Relaxed crystal structures

LiBe2(BO3)F2 (P1), relaxed in PBE:
{"group": "P1", "cell": {"a": 4.478, "b": 4.459, "c": 6.669, "alpha": 90.02, "beta": 89.75, "gamma": 120.16}, "sites": [["Li", "1a", 0.223, 0.974, 0.425], ["Be", "1a", 0.4096, 0.3553, 0.0313], ["Be", "1a", 0.0789, 0.691, 0.8669], ["B", "1a", -0.2531, 0.0232, -0.0498], ["O", "1a", 0.4382, 0.022, -0.0484], ["O", "1a", 0.0559, 0.332, -0.0558], ["O", "1a", 0.7482, 0.7147, -0.0426], ["F", "1a", 0.3887, 0.3384, 0.2666], ["F", "1a", 0.0773, 0.7049, 0.6337]]}

LiBe2(BO3)F2 (C2), relaxed in r2SCAN:
{"group": "C2", "cell": {"a": 12.94, "b": 4.489, "c": 7.354, "beta": 116.31}, "sites": [["Li", "2a", 0, 0.25, 0], ["Li", "2a", 0, 0.7454, 0], ["Be", "4c", 0.2235, 0.5114, 0.3743], ["Be", "4c", 0.3096, 0.5034, 0.1055], ["B", "4c", 0.2857, 0.0106, 0.2766], ["O", "4c", 0.2976, 0.3157, 0.2848], ["O", "4c", 0.2695, 0.8565, 0.4228], ["O", "4c", 0.2813, 0.8569, 0.1119], ["F", "4c", 0.0966, 0.5036, 0.1984], ["F", "4c", 0.4301, 0.4913, 0.1041]]}

KBe2(BO3)F2 (P321), relaxed in r2SCAN:
{"group": "P321", "cell": {"a": 4.414, "c": 6.498}, "sites": [["K", "1b", 0, 0, 0.5], ["Be", "2d", "2/3", "1/3", 0.0881], ["B", "1a", 0, 0, 0], ["O", "3e", 0.3093, 0, 0], ["F", "2d", "2/3", "1/3", 0.3239]]}

NaBe2BO3F2 (R3), relaxed in r2SCAN:
{"group": "R3", "cell": {"a": 4.46, "c": 13.074}, "sites": [["Na", "3a", 0, 0, 0.83], ["Be", "3a", 0, 0, 0.3605], ["Be", "3a", 0, 0, 0.6204], ["B", "3a", 0, 0, 0.0306], ["O", "9b", 0.3142, 0.0035, -0.0031], ["F", "3a", 0, 0, 0.1412], ["F", "3a", 0, 0, 0.4963]]}

NaBe2BO3F2 (P63), relaxed in r2SCAN:
{"group": "P6_3", "cell": {"a": 4.441, "c": 8.789}, "sites": [["Na", "2b", "1/3", "2/3", 0.75], ["Be", "2b", "1/3", "2/3", 0.0548], ["Be", "2b", "1/3", "2/3", 0.4324], ["B", "2a", 0, 0, 0.0361], ["O", "6c", 0.3163, -0.0023, -0.0072], ["F", "2a", 0, 0, 0.2034], ["F", "2b", "1/3", "2/3", 0.2442]]}

LiBe2(BO3)F2 (P21), relaxed in r2SCAN:
{"group": "P2_1", "cell": {"a": 5.976, "b": 4.418, "c": 7.45, "beta": 111.8}, "sites": [["Li", "2a", 0.5068, 0.724, 0.1618], ["Be", "2a", 0.0595, 0.491, 0.915], ["Be", "2a", 0.8681, 0.4853, 0.5215], ["B", "2a", 0.9343, 0.99, 0.7281], ["O", "2a", 0.9077, 0.3, 0.7227], ["O", "2a", 0.9682, 0.8384, 0.8972], ["O", "2a", 0.9473, 0.8376, 0.5736], ["F", "2a", 0.3328, 0.4883, 0.9437], ["F", "2a", 0.6129, 0.4809, 0.369]]}
